Relaxed structures from a DFT study of these cases:
- Si(NCO)4 adsorbed on amorphous SiO2 with 4.1 OH per nm²
- the reaction O-H* + Si(NCO)4 → O-Si(NCO)3* + HNCO on amorphous SiO2 with 4.1 OH per nm²

They can include metastable forms and reference structures, such as a clean host or a free molecule. Learned potentials proposed many of the starting structures, and made any amorphous part.

A slab (C4H12N4O64Si30), relaxed in r2SCAN+rVV10 with the first 34 atoms held:
114
Lattice="12.0481 0 0 -0.1842 12.0409 0 0 0 32.5" pbc="T T F"
H 6.495 8.504 6
H 1.397 2.37 6.221
H 5.891 4.253 6.189
H 11.44 11.547 6.236
O 0.269 11.59 6.618
O 0.771 2.226 6.933
O 8.161 3.645 7.092
H 10.634 4.226 7.212
Si 6.606 3.958 7.436
Si 6.571 8.685 7.449
Si 0.771 0.764 7.654
O 7.192 10.182 7.744
H 2.94 4.14 7.884
Si 9.444 3.98 8.027
O 5.941 2.668 8.148
O 7.549 7.546 8.092
O 5.076 8.57 8.086
O 2.237 0.405 8.21
O 6.488 5.182 8.481
O 9.145 0.083 8.704
O 11.695 0.874 8.784
O 9.067 5.368 8.81
O 3.884 10.753 8.875
O 9.703 2.679 8.951
Si 7.654 6.183 8.968
Si 7.948 10.878 9
Si 3.326 0.06 9.346
Si 10.2 1.178 9.301
Si 4.285 9.267 9.312
O 8.806 9.659 9.647
O 2.968 8.441 9.835
O 6.863 11.426 10.101
O 5.329 9.28 10.562
O 2.308 11.819 10.685
Si 3.02 4.305 9.328
O 3.011 5.901 9.457
O 4.469 1.166 9.665
Si 5.366 2.516 9.668
O 4.4 3.761 9.955
O 1.825 3.61 10.178
O 7.316 6.42 10.536
Si 2.845 7.021 10.577
O 6.536 2.614 10.808
O 10.342 1.089 10.903
Si 9.203 9.464 11.212
O 1.406 6.781 11.288
O 11.732 3.274 11.538
O 10.691 9.982 11.485
O 4.131 7.027 11.584
Si 1.299 3.322 11.684
O 8.995 7.955 11.715
Si 7.111 11.481 11.702
O 9.046 3.179 11.755
Si 10.457 2.363 11.908
Si 4.956 8.403 11.912
Si 7.619 2.435 11.999
Si 7.648 7.081 11.968
Si 2.006 0.289 12.139
O 7.95 0.856 12.07
O 8.19 10.361 12.1
O 1.941 1.921 12.229
O 0.329 11.789 12.365
O 6.402 8.001 12.493
O 1.657 4.58 12.681
O 5.866 11.293 12.717
O 4.564 3.783 12.765
Si 1.15 6.138 12.763
O 3.958 9.261 12.845
Si 11.434 10.565 12.797
O 7.914 6.041 13.17
O 0.255 9.319 13.338
O 2.766 11.636 13.266
O 10.713 1.832 13.401
O 11.69 6.194 13.353
O 7.197 2.767 13.539
C 4.637 4.46 13.707
O 1.964 7.18 13.726
Si 3.359 10.284 13.949
O 10.354 11.206 13.851
Si 1.168 8.463 14.378
Si 5.963 11.237 14.363
Si 10.369 0.674 14.474
H 8.021 10.351 14.466
N 4.766 5.18 14.665
Si 8.24 6.441 14.732
O 9.676 7.214 14.735
Si 7.442 1.799 14.831
O 6.273 0.699 14.925
O 8.818 0.946 14.883
Si 11.175 6.629 14.866
O 2.278 9.517 14.886
O 7.144 10.231 14.852
O 4.573 10.675 14.929
H 7.06 8.315 15.196
O 7.095 7.366 15.393
O 0.132 7.797 15.425
O 8.491 5.12 15.621
O 11.344 0.753 15.746
H 7.878 4.375 15.756
H 11.817 1.568 15.941
O 11.237 5.365 15.868
H 10.36 4.977 16.024
O 7.302 2.827 16.084
O 1.055 3.008 16.095
C 1.721 3.965 16.081
N 2.38 4.968 16.064
Si 3.973 5.56 16.113
N 3.916 7.219 16.364
C 4.548 8.099 16.9
H 7.317 2.508 16.992
N 4.783 4.824 17.407
O 5.096 8.987 17.403
C 5.519 4.11 18.017
O 6.224 3.424 18.649
